Relaxed structures from a DFT study of interstitial Cu in HfZrO4 (P-1)

They can include metastable forms and reference structures, such as a clean host or a free molecule. Learned potentials proposed many of the starting structures, and made any amorphous part.

A periodic cell (CuHf12O48Zr12, charge -1), relaxed in r2SCAN:
73
Lattice="-6.0065 5.1987 -5.2178 -6.0416 -5.2094 -5.2139 -3.3502 0.0228 10.493" pbc="T T T"
O -8.5 -0.916 -7.017
Zr -10.22 0.164 -6.716
Hf -7.347 -2.428 -6.286
Hf -7.329 2.776 -6.315
O -9.036 1.701 -6.027
O -10.938 -1.313 -5.349
O -6.256 -3.948 -5.078
O -6.229 1.23 -5.117
O -11.278 1.256 -5.05
O -8.107 -1.753 -4.401
O -8.026 3.357 -4.41
Hf -9.853 -2.848 -4.092
Hf -9.763 2.371 -4.083
Zr -6.875 -0.251 -3.698
Zr -12.112 -0.221 -3.708
Zr -6.89 4.925 -3.707
O -8.618 0.836 -3.391
O -10.594 -1.25 -2.761
O -5.307 -1.393 -2.702
O -5.267 3.797 -2.736
O -5.805 -3.901 -2.463
O -5.812 1.32 -2.514
O -10.938 1.384 -2.445
Cu -8.782 -2.382 -1.843
O -12.799 -0.928 -1.757
O -2.482 -0.902 -1.787
O -7.611 4.279 -1.845
O -7.575 -0.875 -1.71
Zr -4.21 0.215 -1.508
Zr -9.399 0.282 -1.484
Zr -14.466 0.205 -1.414
Hf -6.441 2.802 -1.103
Hf -6.335 -2.47 -0.979
O -3.038 1.739 -0.819
O -8.19 1.755 -0.805
O -7.886 -3.801 -0.503
O -9.989 -1.255 -0.075
O -4.833 -1.307 -0.085
O -5.39 1.241 0.07
O -10.499 1.282 0.157
O -12.316 -1.756 0.83
O -7.217 -1.768 0.816
O -7.226 3.467 0.792
Hf -8.929 2.393 1.107
Hf -8.913 -2.867 1.164
Zr -6.02 -0.233 1.513
Zr -11.139 -0.244 1.555
O -2.686 0.677 1.623
O -7.805 0.84 1.787
O -12.865 0.854 1.855
O -7.724 -4.256 1.997
O -9.565 -1.389 2.547
O -4.445 -1.366 2.515
O -9.537 3.839 2.535
O -5.154 1.286 2.66
O -10.073 -3.876 2.799
O -10.065 1.345 2.768
O -6.782 -0.924 3.432
Zr -3.33 0.303 3.625
Zr -8.463 0.215 3.73
Hf -5.494 2.777 4.115
Hf -5.569 -2.354 4.174
O -7.264 -3.486 4.522
O -7.251 1.7 4.452
O -4.024 -1.257 5.14
O -9.123 -1.291 5.168
O -9.102 3.902 5.16
O -4.436 1.302 5.382
O -6.331 -1.721 6.083
Hf -7.993 2.376 6.329
Hf -8.024 -2.828 6.379
Zr -5.103 -0.222 6.772
O -6.84 0.875 7.069

A periodic cell (CuHf24O96Zr24, charge +1), relaxed in r2SCAN:
145
Lattice="4.2063 -10.4216 -5.2528 -4.2767 -10.3946 5.2606 -6.9153 -0.0147 -10.4522" pbc="T T T"
Zr -3.62 -10.667 -14.175
O -2.519 -9.071 -12.979
O -4.332 -11.306 -12.258
O -4.315 -6.094 -12.261
Zr -0.934 -10.219 -11.988
Hf -3.16 -12.814 -11.552
Hf -3.149 -7.606 -11.556
O -4.874 -13.892 -11.259
O -4.863 -8.685 -11.267
O -6.766 -16.907 -10.566
O -6.718 -11.702 -10.565
O -1.585 -11.699 -10.586
O -6.701 -6.494 -10.566
O -6.682 -1.292 -10.563
O -2.043 -9.147 -10.364
O -4.018 -17.283 -9.669
O -3.905 -12.161 -9.653
O -3.889 -6.961 -9.656
Hf -5.788 -18.432 -9.407
Hf -5.626 -13.235 -9.364
Hf -5.612 -8.029 -9.372
Hf -0.487 -8.031 -9.388
Hf -5.618 -2.845 -9.368
Zr -7.887 -15.833 -8.922
Zr -2.69 -15.798 -8.915
Zr -7.84 -10.644 -8.926
Zr -2.719 -10.639 -8.944
Zr -7.833 -5.429 -8.931
Zr -2.7 -5.44 -8.949
O -4.45 -9.544 -8.657
O 0.686 -9.543 -8.689
O -4.439 -4.352 -8.662
O -4.442 -14.733 -8.642
O -6.297 -16.979 -7.951
O -1.132 -11.768 -7.97
O -6.251 -6.57 -7.95
O -1.114 -6.572 -7.972
O -6.26 -11.775 -7.949
O -6.23 -1.373 -7.947
O -6.764 -14.271 -7.721
O -1.627 -14.253 -7.731
O -6.753 -9.056 -7.714
O -1.622 -9.057 -7.742
O -6.738 -3.86 -7.712
O -3.42 -16.472 -6.989
O -8.56 -11.288 -6.992
O -3.434 -11.285 -7.019
O 1.697 -11.284 -7.044
O -8.559 -6.083 -7.009
O -3.422 -6.089 -7.024
Zr -0.04 -10.193 -6.762
Zr -5.179 -15.397 -6.735
Zr -5.162 -10.195 -6.742
Zr -5.145 -4.989 -6.74
Hf -7.406 -12.829 -6.319
Hf -2.265 -12.796 -6.311
Hf -7.392 -7.59 -6.34
Hf -2.244 -7.597 -6.325
Hf -2.23 -17.959 -6.2
O 1.139 -8.665 -6.061
O -3.986 -19.073 -6.047
O -9.132 -13.881 -6.015
O -3.98 -13.88 -6.023
O -3.98 -8.663 -6.027
O -9.125 -8.649 -6.01
O -3.949 -3.468 -6.033
O -0.682 -6.483 -5.351
O -5.844 -16.901 -5.331
O -0.678 -16.863 -5.296
O -5.83 -11.718 -5.339
O -0.698 -11.684 -5.345
O -5.846 -6.492 -5.32
O -6.306 -14.349 -5.104
O -1.176 -14.323 -5.111
O -6.305 -9.158 -5.09
O -1.173 -9.131 -5.119
O -6.261 -3.918 -5.097
O -1.144 -3.92 -5.121
O -3.029 -17.346 -4.376
O -8.149 -12.21 -4.403
O 2.115 -12.157 -4.435
O -3.021 -12.144 -4.414
O 2.129 -6.962 -4.435
O -2.995 -6.933 -4.421
O -2.981 -1.73 -4.428
Hf -4.725 -13.244 -4.133
Hf 0.393 -13.219 -4.146
Hf -4.69 -7.995 -4.137
Hf 0.404 -8.025 -4.149
Hf -4.69 -2.805 -4.13
Zr -1.822 -15.809 -3.679
Zr -6.948 -10.757 -3.723
Zr -1.826 -10.627 -3.706
Zr -1.796 -5.416 -3.705
O -8.766 -9.616 -3.48
O -3.566 -14.737 -3.415
O 1.555 -14.741 -3.441
O -3.571 -9.529 -3.413
O 1.57 -9.543 -3.446
O -3.523 -4.312 -3.419
Cu -7.45 -8.156 -3.273
O -0.255 -16.968 -2.713
O -5.364 -11.771 -2.716
O -0.25 -11.763 -2.731
O -0.22 -6.562 -2.736
O -5.287 -6.521 -2.678
O -0.758 -19.456 -2.496
O -5.88 -14.254 -2.48
O -0.745 -14.25 -2.491
O -5.895 -9.01 -2.469
O -0.733 -9.049 -2.498
O -0.709 -3.84 -2.502
O -2.562 -16.465 -1.771
O -7.677 -11.284 -1.788
O -2.549 -11.266 -1.775
O -2.508 -6.06 -1.776
Zr -4.298 -15.379 -1.495
Zr 0.837 -15.383 -1.521
Zr -4.263 -10.174 -1.495
Zr 0.852 -10.185 -1.522
Zr -4.235 -4.96 -1.493
Zr 0.868 -4.986 -1.527
Hf -1.424 -17.997 -1.096
Hf -6.505 -12.795 -1.055
Hf -1.379 -12.789 -1.074
Hf -1.354 -7.589 -1.081
Hf -1.338 -2.377 -1.089
O -3.101 -13.856 -0.793
O -3.081 -8.653 -0.788
O -3.056 -3.438 -0.793
O -4.939 -11.666 -0.094
O -0.352 -19.547 0.104
O -0.284 -14.332 0.118
O -0.266 -9.127 0.118
O -0.26 -3.923 0.114
O -5.385 -9.107 0.153
O -2.124 -12.142 0.825
O -2.096 -6.944 0.829
Hf -3.849 -13.206 1.108
Hf -3.809 -8.009 1.132
Zr -6.062 -10.612 1.556
O -2.69 -14.727 1.809
O -2.651 -9.528 1.82
O -4.476 -11.746 2.526
Zr -3.38 -10.18 3.73

A periodic cell (CuHf24O96Zr24, charge +3), relaxed in r2SCAN:
145
Lattice="4.2063 -10.4216 -5.2528 -4.2767 -10.3946 5.2606 -6.9153 -0.0147 -10.4522" pbc="T T T"
Zr -3.664 -10.685 -14.179
O -2.531 -9.096 -13.022
O -4.334 -11.315 -12.258
O -4.306 -6.087 -12.257
Zr -0.999 -10.308 -11.987
Hf -3.167 -7.617 -11.566
Hf -3.185 -12.831 -11.546
O -4.854 -8.7 -11.267
O -4.878 -13.901 -11.247
O -6.788 -16.922 -10.587
O -6.71 -11.718 -10.557
O -1.602 -11.719 -10.578
O -6.683 -6.495 -10.554
O -6.687 -1.302 -10.556
O -1.979 -9.152 -10.393
O -3.874 -6.975 -9.662
O -3.906 -12.174 -9.642
Hf -5.93 -18.443 -9.502
O -3.984 -17.428 -9.489
Hf -5.627 -13.24 -9.36
Hf -5.608 -8.033 -9.365
Hf -0.491 -7.982 -9.377
Hf -5.598 -2.828 -9.371
Zr -7.919 -15.831 -8.928
Zr -2.657 -15.75 -8.946
Zr -7.828 -10.66 -8.926
Zr -2.718 -10.644 -8.937
Zr -7.807 -5.431 -8.903
Zr -2.711 -5.436 -8.946
O 0.673 -9.536 -8.764
O -4.439 -9.548 -8.653
O -4.43 -4.339 -8.659
O -4.442 -14.777 -8.642
O -6.301 -17.001 -7.968
O -1.132 -11.786 -7.971
O -1.111 -6.571 -7.982
O -6.256 -11.783 -7.935
O -6.24 -6.585 -7.926
O -6.217 -1.349 -7.943
Cu -3.971 -18.224 -7.836
O -1.62 -9.052 -7.755
O -6.77 -14.265 -7.711
O -1.645 -14.287 -7.737
O -6.749 -9.066 -7.697
O -6.728 -3.85 -7.709
O -3.487 -16.647 -7.052
O 1.694 -11.282 -7.055
O -8.569 -11.291 -7.004
O -3.431 -11.298 -7.02
O -3.421 -6.09 -7.027
O -8.534 -6.1 -6.916
Zr -0.054 -10.206 -6.778
Zr -5.255 -15.363 -6.733
Zr -5.149 -10.201 -6.733
Zr -5.142 -4.993 -6.743
Hf -7.412 -12.786 -6.291
Hf -2.263 -12.809 -6.309
Hf -7.371 -7.655 -6.304
Hf -2.252 -7.604 -6.314
O -3.951 -19.022 -6.184
O 1.109 -8.664 -6.092
O -3.965 -13.951 -6.028
O -9.115 -13.87 -5.991
O -9.146 -8.676 -5.978
O -3.986 -8.662 -6.018
O -3.955 -3.463 -6.038
O -0.696 -11.696 -5.353
O -0.689 -6.485 -5.35
O -5.836 -16.895 -5.347
O -5.818 -11.7 -5.317
O -5.883 -6.484 -5.288
O -6.32 -14.33 -5.102
O -1.174 -14.334 -5.124
O -6.302 -9.136 -5.073
O -1.177 -9.142 -5.126
O -6.26 -3.918 -5.102
O -1.15 -3.918 -5.123
O -2.993 -17.356 -4.442
O -3.022 -12.161 -4.427
O 2.11 -12.182 -4.435
O -8.174 -12.079 -4.391
O 2.134 -6.983 -4.446
O -3.007 -6.936 -4.413
O -2.984 -1.736 -4.432
Hf 0.392 -8.029 -4.152
Hf -4.726 -13.244 -4.128
Hf 0.392 -13.235 -4.14
Hf -4.694 -8.02 -4.115
Hf -4.677 -2.806 -4.135
Zr -1.824 -15.801 -3.678
Zr -6.884 -10.666 -3.686
Zr -1.812 -10.641 -3.718
Zr -1.787 -5.426 -3.709
O 1.552 -9.555 -3.455
O 1.568 -14.761 -3.426
O -3.57 -14.741 -3.416
O -3.556 -9.55 -3.424
O -8.653 -9.382 -3.367
O -3.528 -4.322 -3.423
O -0.26 -16.973 -2.71
O -5.369 -11.765 -2.709
O -0.236 -11.776 -2.73
O -0.209 -6.566 -2.732
O -5.332 -6.54 -2.659
O -0.757 -19.465 -2.512
O -0.742 -14.264 -2.496
O -5.881 -14.248 -2.484
O -0.736 -9.056 -2.496
O -5.836 -9.03 -2.452
O -0.709 -3.847 -2.498
O -2.585 -16.473 -1.795
O -7.697 -11.253 -1.777
O -2.527 -11.287 -1.785
O -2.498 -6.068 -1.774
Zr -4.309 -15.371 -1.493
Zr 0.846 -15.397 -1.521
Zr -4.219 -10.2 -1.492
Zr 0.842 -10.195 -1.519
Zr -4.197 -4.952 -1.502
Zr 0.867 -4.981 -1.51
Hf -1.469 -18.007 -1.137
Hf -6.511 -12.791 -1.059
Hf -1.37 -12.809 -1.072
Hf -1.337 -7.593 -1.076
Hf -1.337 -2.388 -1.088
Hf -6.21 -7.588 -0.919
O -3.098 -13.869 -0.789
O -3.079 -8.639 -0.782
O -3.055 -3.441 -0.793
O -4.943 -11.668 -0.089
O -4.809 -6.429 -0.03
O -0.415 -19.588 0.061
O -0.279 -14.349 0.122
O -0.256 -9.137 0.122
O -0.25 -3.927 0.125
O -5.351 -9.109 0.166
O -2.123 -12.147 0.821
O -2.054 -6.958 0.864
Hf -3.851 -13.207 1.104
Hf -3.754 -8.01 1.168
Zr -6.069 -10.619 1.553
O -2.695 -14.729 1.818
O -2.637 -9.543 1.827
O -4.48 -11.753 2.528
Zr -3.399 -10.216 3.709

A periodic cell (CuHf24O96Zr24, charge -1), relaxed in r2SCAN:
145
Lattice="4.2063 -10.4216 -5.2528 -4.2767 -10.3946 5.2606 -6.9153 -0.0147 -10.4522" pbc="T T T"
Zr -3.632 -10.674 -14.188
O -2.528 -9.084 -12.986
O -4.312 -11.249 -12.258
O -4.285 -6.099 -12.287
Zr -0.941 -10.217 -11.993
Hf -3.186 -12.802 -11.562
Hf -3.149 -7.606 -11.564
O -4.952 -13.75 -11.381
O -4.876 -8.671 -11.271
O -6.753 -11.683 -10.573
O -1.584 -11.703 -10.586
O -6.706 -6.498 -10.562
O -6.685 -1.325 -10.574
O -2.068 -9.15 -10.361
O -3.935 -12.14 -9.693
O -3.9 -6.958 -9.659
O -3.899 -17.394 -9.596
Cu -5.074 -15.834 -9.635
Hf -5.701 -18.513 -9.374
Hf -5.662 -13.31 -9.448
Hf -5.624 -8.028 -9.366
Hf -0.498 -8.047 -9.383
Hf -5.604 -2.84 -9.371
Zr -7.799 -15.83 -8.979
Zr -2.743 -10.666 -8.961
Zr -2.597 -15.815 -8.856
Zr -7.855 -10.66 -8.933
Zr -7.855 -5.433 -8.911
Zr -2.707 -5.449 -8.938
O 0.674 -9.559 -8.679
O -4.46 -9.546 -8.66
O -4.433 -4.347 -8.654
O -4.205 -14.511 -8.443
O -6.293 -11.797 -7.955
O -1.155 -11.789 -7.976
O -1.132 -6.586 -7.965
O -6.239 -1.377 -7.957
O -6.23 -17.018 -7.929
O -6.249 -6.576 -7.938
O -6.736 -14.29 -7.695
O -1.567 -14.274 -7.697
O -6.762 -9.062 -7.71
O -1.636 -9.076 -7.737
O -6.74 -3.865 -7.708
O -3.432 -16.498 -7
O -8.587 -11.311 -7.008
O -3.459 -11.32 -7.033
O 1.679 -11.315 -7.044
O -8.562 -6.112 -6.996
O -3.432 -6.098 -7.022
Zr -5.186 -10.214 -6.751
Zr -0.064 -10.221 -6.762
Zr -5.164 -15.372 -6.685
Zr -5.159 -4.988 -6.735
Hf -2.294 -18.023 -6.299
Hf -7.398 -12.811 -6.31
Hf -2.28 -12.812 -6.304
Hf -7.38 -7.606 -6.301
Hf -2.264 -7.615 -6.318
O -4.019 -19.095 -6.024
O -9.11 -13.893 -6.002
O -9.1 -8.691 -5.992
O -3.988 -8.691 -6.035
O 1.107 -8.712 -6.046
O -3.956 -3.475 -6.03
O -3.961 -13.907 -5.931
O -0.715 -11.709 -5.353
O -5.85 -16.894 -5.312
O -0.726 -16.901 -5.341
O -5.835 -11.702 -5.328
O -5.809 -6.488 -5.316
O -0.703 -6.497 -5.349
O -6.308 -14.337 -5.081
O -1.177 -14.347 -5.116
O -6.305 -9.144 -5.099
O -1.194 -9.144 -5.119
O -6.271 -3.923 -5.089
O -1.166 -3.936 -5.108
O -3.054 -17.37 -4.407
O -8.155 -12.159 -4.399
O 2.106 -12.173 -4.432
O -3.03 -12.142 -4.408
O -3.014 -6.958 -4.419
O 2.084 -6.957 -4.449
O -2.994 -1.747 -4.418
Hf 0.383 -13.251 -4.125
Hf -4.746 -13.227 -4.096
Hf -4.728 -8.037 -4.135
Hf 0.406 -8.024 -4.145
Hf -4.696 -2.815 -4.131
Zr -1.855 -15.835 -3.707
Zr -6.969 -10.642 -3.69
Zr -1.833 -10.628 -3.707
Zr -1.81 -5.439 -3.71
O 1.556 -9.553 -3.451
O 1.551 -14.754 -3.44
O -3.597 -14.748 -3.406
O -8.707 -9.56 -3.406
O -3.573 -9.534 -3.427
O -3.537 -4.345 -3.427
O -0.305 -16.987 -2.752
O -5.387 -11.76 -2.702
O -0.248 -11.759 -2.739
O -5.308 -6.579 -2.686
O -0.225 -6.568 -2.729
O -0.778 -19.489 -2.503
O -5.899 -14.255 -2.466
O -0.798 -14.246 -2.536
O -5.882 -9.052 -2.479
O -0.739 -9.053 -2.49
O -0.713 -3.861 -2.497
O -2.603 -16.488 -1.795
O -7.691 -11.286 -1.764
O -2.574 -11.25 -1.802
O -2.513 -6.081 -1.782
Zr -4.313 -15.385 -1.491
Zr 0.784 -15.419 -1.471
Zr -4.288 -10.176 -1.498
Zr 0.85 -10.188 -1.518
Zr -4.223 -4.987 -1.469
Zr 0.898 -4.994 -1.546
Hf -1.475 -18.029 -1.12
Hf -6.515 -12.791 -1.054
Hf -1.404 -12.789 -1.112
Hf -1.355 -7.597 -1.073
Hf -1.338 -2.401 -1.084
O -3.171 -13.825 -0.824
O -3.092 -8.656 -0.792
O -3.054 -3.47 -0.78
O 0.026 -17.055 -0.172
O -4.967 -11.669 -0.088
O -0.327 -19.604 0.106
O -0.523 -14.244 0.051
O -5.413 -9.12 0.144
O -0.275 -9.122 0.125
O -0.249 -3.934 0.116
O -2.181 -12.095 0.796
O -2.12 -6.94 0.82
Hf -3.847 -13.224 1.105
Hf -3.839 -8.013 1.113
Zr -6.072 -10.626 1.555
O -2.672 -14.707 1.814
O -2.663 -9.512 1.828
O -4.494 -11.763 2.526
Zr -3.392 -10.19 3.727

A periodic cell (CuHf24O96Zr24, atomic moments summing to 0.8 μB), relaxed in r2SCAN:
145
Lattice="4.2063 -10.4216 -5.2528 -4.2767 -10.3946 5.2606 -6.9153 -0.0147 -10.4522" pbc="T T T"
Zr -3.616 -10.677 -14.177
O -2.503 -9.088 -12.969
O -4.308 -11.272 -12.256
O -4.282 -6.094 -12.273
Zr -0.916 -10.227 -11.977
Hf -3.163 -12.808 -11.552
Hf -3.136 -7.611 -11.555
O -4.918 -13.792 -11.33
O -4.855 -8.674 -11.265
O -6.793 -16.983 -10.582
O -6.73 -11.686 -10.567
O -1.575 -11.708 -10.575
O -6.691 -6.494 -10.556
O -6.67 -1.31 -10.566
O -2.049 -9.149 -10.354
Cu -5.102 -15.905 -9.685
O -3.922 -12.137 -9.675
O -3.881 -6.958 -9.656
Hf -5.654 -13.247 -9.419
Hf -5.604 -8.029 -9.362
Hf -0.48 -8.045 -9.381
Hf -5.586 -2.834 -9.364
Hf -5.672 -18.548 -9.346
Zr -7.851 -15.828 -8.943
Zr -2.582 -15.832 -8.873
Zr -2.718 -10.655 -8.946
Zr -7.845 -10.647 -8.928
Zr -7.826 -5.435 -8.911
Zr -2.692 -5.444 -8.936
O 0.69 -9.555 -8.679
O -4.441 -9.543 -8.654
O -4.42 -4.346 -8.653
O -4.28 -14.584 -8.534
O -6.231 -16.999 -7.958
O -6.267 -11.786 -7.955
O -1.128 -11.786 -7.964
O -1.113 -6.581 -7.966
O -6.236 -6.576 -7.936
O -6.221 -1.377 -7.946
O -6.723 -14.284 -7.709
O -1.582 -14.274 -7.708
O -6.746 -9.063 -7.709
O -1.615 -9.071 -7.732
O -6.726 -3.864 -7.704
O -3.422 -16.492 -7.012
O -8.565 -11.301 -7.004
O -3.434 -11.307 -7.023
O 1.703 -11.3 -7.039
O -8.552 -6.102 -6.992
O -3.413 -6.095 -7.018
Zr -0.033 -10.205 -6.758
Zr -5.157 -15.381 -6.686
Zr -5.162 -10.207 -6.743
Zr -5.14 -4.989 -6.733
Hf -2.279 -18.022 -6.301
Hf -7.388 -12.81 -6.304
Hf -2.256 -12.805 -6.304
Hf -7.366 -7.611 -6.302
Hf -2.243 -7.61 -6.315
O -4.003 -19.092 -6.025
O -9.1 -13.887 -6.003
O -3.958 -13.891 -5.977
O -9.089 -8.692 -5.985
O -3.965 -8.686 -6.029
O 1.151 -8.688 -6.048
O -3.942 -3.474 -6.026
O -5.837 -16.896 -5.32
O -0.71 -16.901 -5.339
O -5.818 -11.702 -5.328
O -0.691 -11.699 -5.346
O -5.797 -6.491 -5.314
O -0.679 -6.494 -5.347
O -6.294 -14.338 -5.084
O -1.166 -14.343 -5.121
O -6.285 -9.145 -5.098
O -1.161 -9.141 -5.115
O -6.255 -3.929 -5.087
O -1.145 -3.936 -5.11
O -3.04 -17.366 -4.412
O -8.135 -12.162 -4.396
O -3.006 -12.151 -4.406
O 2.119 -12.164 -4.435
O -2.993 -6.957 -4.414
O 2.121 -6.953 -4.442
O -2.972 -1.748 -4.411
O -8.082 -7.003 -4.339
Hf -4.727 -13.224 -4.106
Hf 0.393 -13.231 -4.143
Hf -4.705 -8.041 -4.132
Hf 0.416 -8.025 -4.145
Hf -4.681 -2.813 -4.127
Zr -1.845 -15.838 -3.714
Zr -6.938 -10.648 -3.684
Zr -1.813 -10.63 -3.7
Zr -1.793 -5.436 -3.706
O 1.57 -14.739 -3.452
O -3.58 -14.751 -3.418
O -8.685 -9.581 -3.395
O -3.551 -9.54 -3.423
O 1.582 -9.541 -3.444
O -3.527 -4.345 -3.423
O -0.274 -16.975 -2.742
O -5.362 -11.765 -2.702
O -0.224 -11.757 -2.73
O -5.296 -6.578 -2.689
O -0.205 -6.565 -2.728
O -0.757 -19.468 -2.492
O -5.877 -14.255 -2.468
O -0.782 -14.233 -2.54
O -5.859 -9.053 -2.477
O -0.72 -9.05 -2.492
O -0.7 -3.853 -2.493
O -2.568 -16.483 -1.788
O -7.666 -11.288 -1.758
O -2.549 -11.256 -1.79
O -2.499 -6.075 -1.777
Zr -4.292 -15.388 -1.492
Zr 0.797 -15.384 -1.549
Zr -4.27 -10.177 -1.493
Zr 0.865 -10.184 -1.519
Zr -4.213 -4.983 -1.472
Zr 0.89 -4.986 -1.526
Hf -1.422 -18.009 -1.092
Hf -6.497 -12.796 -1.052
Hf -1.39 -12.791 -1.098
Hf -1.342 -7.593 -1.072
Hf -1.325 -2.391 -1.082
O -3.134 -13.84 -0.811
O -3.073 -8.656 -0.79
O -3.046 -3.456 -0.791
O -4.942 -11.673 -0.085
O -0.31 -19.577 0.12
O -0.434 -14.267 0.07
O -5.397 -9.119 0.145
O -0.258 -9.12 0.124
O -0.236 -3.929 0.121
O -2.15 -12.115 0.808
O -2.102 -6.936 0.824
Hf -3.844 -13.214 1.108
Hf -3.823 -8.011 1.112
Zr -6.057 -10.619 1.557
O -2.672 -14.715 1.818
O -2.65 -9.516 1.825
O -4.475 -11.756 2.528
Zr -3.378 -10.187 3.73

A periodic cell (CuHf24O96Zr24, charge +2, atomic moments summing to 0.9 μB), relaxed in r2SCAN:
145
Lattice="4.2063 -10.4216 -5.2528 -4.2767 -10.3946 5.2606 -6.9153 -0.0147 -10.4522" pbc="T T T"
Zr -3.648 -10.682 -14.178
O -2.535 -9.089 -13.013
O -4.333 -11.317 -12.259
O -4.304 -6.093 -12.261
Zr -0.978 -10.277 -11.991
Hf -3.158 -7.617 -11.566
Hf -3.174 -12.829 -11.546
O -4.875 -13.9 -11.252
O -4.855 -8.696 -11.266
O -6.782 -16.924 -10.587
O -6.713 -11.714 -10.559
O -1.596 -11.714 -10.585
O -6.687 -6.498 -10.557
O -6.686 -1.305 -10.56
O -2.005 -9.154 -10.385
O -3.878 -6.971 -9.662
O -3.976 -17.402 -9.572
O -3.907 -12.171 -9.646
Hf -5.877 -18.45 -9.499
Hf -5.624 -13.243 -9.36
Hf -5.609 -8.034 -9.362
Hf -0.478 -8.007 -9.386
Hf -5.594 -2.832 -9.369
Zr -7.901 -15.836 -8.924
Zr -2.676 -15.781 -8.944
Zr -7.827 -10.655 -8.923
Zr -2.718 -10.645 -8.94
Zr -7.812 -5.432 -8.907
Zr -2.701 -5.443 -8.95
O -4.442 -9.548 -8.654
O 0.681 -9.543 -8.726
O -4.426 -4.344 -8.661
O -4.443 -14.766 -8.645
O -6.29 -16.999 -7.972
O -1.131 -11.784 -7.971
O -1.106 -6.573 -7.985
O -6.256 -11.784 -7.94
O -6.24 -6.58 -7.93
O -6.219 -1.355 -7.944
Cu -3.972 -18.223 -7.834
O -1.619 -9.057 -7.752
O -6.763 -14.269 -7.71
O -1.64 -14.281 -7.738
O -6.753 -9.063 -7.696
O -6.727 -3.853 -7.71
O -3.449 -16.572 -7.018
O -8.568 -11.298 -7.006
O -3.432 -11.292 -7.02
O 1.7 -11.289 -7.05
O -8.54 -6.094 -6.956
O -3.416 -6.089 -7.028
Zr -0.046 -10.205 -6.775
Zr -5.216 -15.37 -6.731
Zr -5.157 -10.194 -6.732
Zr -5.141 -4.992 -6.742
Hf -7.405 -12.797 -6.293
Hf -2.265 -12.804 -6.313
Hf -7.381 -7.63 -6.295
Hf -2.25 -7.603 -6.319
O -3.956 -19.05 -6.1
O 1.12 -8.666 -6.081
O -9.115 -13.877 -5.997
O -3.973 -13.915 -6.027
O -9.148 -8.673 -6.014
O -3.98 -8.665 -6.019
O -3.952 -3.466 -6.036
O -0.695 -11.694 -5.352
O -0.685 -6.486 -5.351
O -5.835 -16.898 -5.348
O -0.619 -16.856 -5.29
O -5.826 -11.695 -5.319
O -5.855 -6.483 -5.297
O -6.311 -14.336 -5.101
O -1.172 -14.332 -5.122
O -6.301 -9.132 -5.073
O -1.172 -9.139 -5.125
O -6.263 -3.923 -5.097
O -1.145 -3.922 -5.123
O -2.989 -17.359 -4.408
O -3.021 -12.153 -4.423
O 2.112 -12.176 -4.436
O -8.163 -12.114 -4.394
O 2.137 -6.977 -4.445
O -3.004 -6.941 -4.415
O -2.985 -1.737 -4.43
Hf 0.401 -8.029 -4.151
Hf -4.731 -13.233 -4.128
Hf 0.392 -13.23 -4.144
Hf -4.702 -8.019 -4.116
Hf -4.686 -2.808 -4.136
Zr -1.826 -15.8 -3.681
Zr -6.92 -10.659 -3.689
Zr -1.814 -10.637 -3.717
Zr -1.793 -5.429 -3.71
O 1.559 -9.554 -3.453
O 1.564 -14.753 -3.432
O -3.568 -14.733 -3.416
O -8.687 -9.457 -3.401
O -3.555 -9.545 -3.422
O -3.527 -4.321 -3.423
O -0.259 -16.971 -2.712
O -5.373 -11.761 -2.71
O -0.238 -11.774 -2.73
O -0.211 -6.566 -2.734
O -5.326 -6.547 -2.669
O -0.755 -19.466 -2.512
O -0.739 -14.261 -2.493
O -5.88 -14.247 -2.482
O -0.732 -9.056 -2.496
O -0.705 -3.848 -2.5
O -5.845 -9.032 -2.449
O -2.575 -16.467 -1.787
O -7.693 -11.264 -1.775
O -2.532 -11.287 -1.786
O -2.502 -6.068 -1.777
Zr -4.309 -15.376 -1.498
Zr 0.85 -15.395 -1.523
Zr -4.234 -10.195 -1.498
Zr 0.849 -10.192 -1.52
Zr -4.211 -4.954 -1.504
Zr 0.871 -4.985 -1.513
Hf -1.458 -18.006 -1.13
Hf -6.512 -12.788 -1.061
Hf -1.371 -12.804 -1.073
Hf -1.343 -7.592 -1.08
Hf -1.335 -2.392 -1.086
Hf -6.26 -7.582 -0.924
O -3.097 -13.869 -0.79
O -3.08 -8.644 -0.786
O -3.054 -3.446 -0.794
O -4.942 -11.669 -0.091
O -0.396 -19.583 0.066
O -0.278 -14.348 0.122
O -0.258 -9.135 0.121
O -0.248 -3.928 0.122
O -5.354 -9.107 0.164
O -2.122 -12.147 0.82
O -2.063 -6.955 0.85
Hf -3.848 -13.213 1.103
Hf -3.763 -8.01 1.159
Zr -6.071 -10.621 1.553
O -2.687 -14.729 1.817
O -2.645 -9.548 1.816
O -4.481 -11.756 2.523
Zr -3.395 -10.216 3.71
